Relaxed point defects in La2MgPtO6 (P21/c)

Each is one defect in a periodic cell, named by the atoms that it adds and removes. Nearby atoms may have rearranged, and its site needn't be the most stable one. Unless it was free, the lattice is the bulk crystal's, which may come from another functional.

One O vacancy (La16Mg8O47Pt8), relaxed in r2SCAN:
79
Lattice="-11.1781 0 0.0052 -5.5905 5.6418 -7.9144 -11.181 0 -15.8288" pbc="T T T"
La -25.214 5.412 -21.769
La -19.62 5.417 -21.743
O -21.21 4.028 -20.148
O -15.608 4.024 -20.14
Mg -19.572 2.836 -19.773
Mg -13.997 2.827 -19.773
Pt -16.771 5.631 -19.773
O -23.98 4.468 -19.44
O -18.379 4.461 -19.424
La -22.426 3.022 -17.865
O -14.43 2.72 -17.779
O -20.084 2.795 -17.77
O -21.897 5.509 -17.787
O -16.318 5.541 -17.807
La -16.854 3.028 -17.732
O -17.836 1.576 -16.215
O -12.36 1.65 -16.171
O -12.731 4.407 -16.18
O -18.461 4.512 -16.115
Mg -11.187 0.004 -15.822
Pt -13.954 2.823 -15.819
Pt -19.772 2.998 -15.766
O -15.091 1.194 -15.475
O -15.575 4.002 -15.465
O -20.813 1.286 -15.4
La -16.791 2.58 -13.901
O -13.493 2.921 -13.855
O -17.233 0.113 -13.814
O -11.645 0.086 -13.819
La -11.13 2.54 -13.828
O -19.172 3.021 -13.834
La -14.039 5.389 -13.809
La -19.531 5.462 -13.788
O -15.174 1.18 -12.216
O -9.569 1.167 -12.207
O -15.625 4.01 -12.23
O -10.042 4.014 -12.237
Pt -16.774 0.003 -11.857
Mg -13.99 2.818 -11.86
Mg -8.398 2.836 -11.859
Pt -11.19 5.623 -11.876
O -17.938 1.624 -11.514
O -12.328 1.626 -11.547
O -18.366 4.474 -11.496
O -12.813 4.475 -11.497
La -13.927 0.21 -9.874
La -8.348 0.228 -9.896
O -14.435 2.678 -9.864
O -8.861 2.71 -9.873
La -11.248 3.044 -9.893
La -16.806 3.086 -9.909
O -10.707 5.473 -9.927
O -16.277 5.561 -9.89
O -6.786 1.677 -8.288
O -7.229 4.452 -8.272
O -12.351 1.663 -8.231
O -12.84 4.427 -8.22
Mg -11.177 0.01 -7.906
Mg -5.661 0.107 -7.944
Pt -13.985 2.799 -7.898
Pt -8.386 2.831 -7.913
Mg -11.15 5.63 -7.918
O -9.523 1.196 -7.555
O -9.99 4.003 -7.553
O -15.139 1.143 -7.542
O -15.588 3.991 -7.545
O -6.023 0.039 -5.949
O -11.589 0.114 -5.904
La -11.128 2.6 -5.946
La -5.537 2.59 -5.903
O -13.527 2.905 -5.935
O -7.914 2.929 -5.948
O -9.566 1.192 -4.289
O -3.994 1.171 -4.29
Pt -11.159 0.003 -3.938
O -12.354 1.608 -3.624
O -6.754 1.621 -3.594
La -2.756 0.237 -1.961
La -8.273 0.328 -1.901
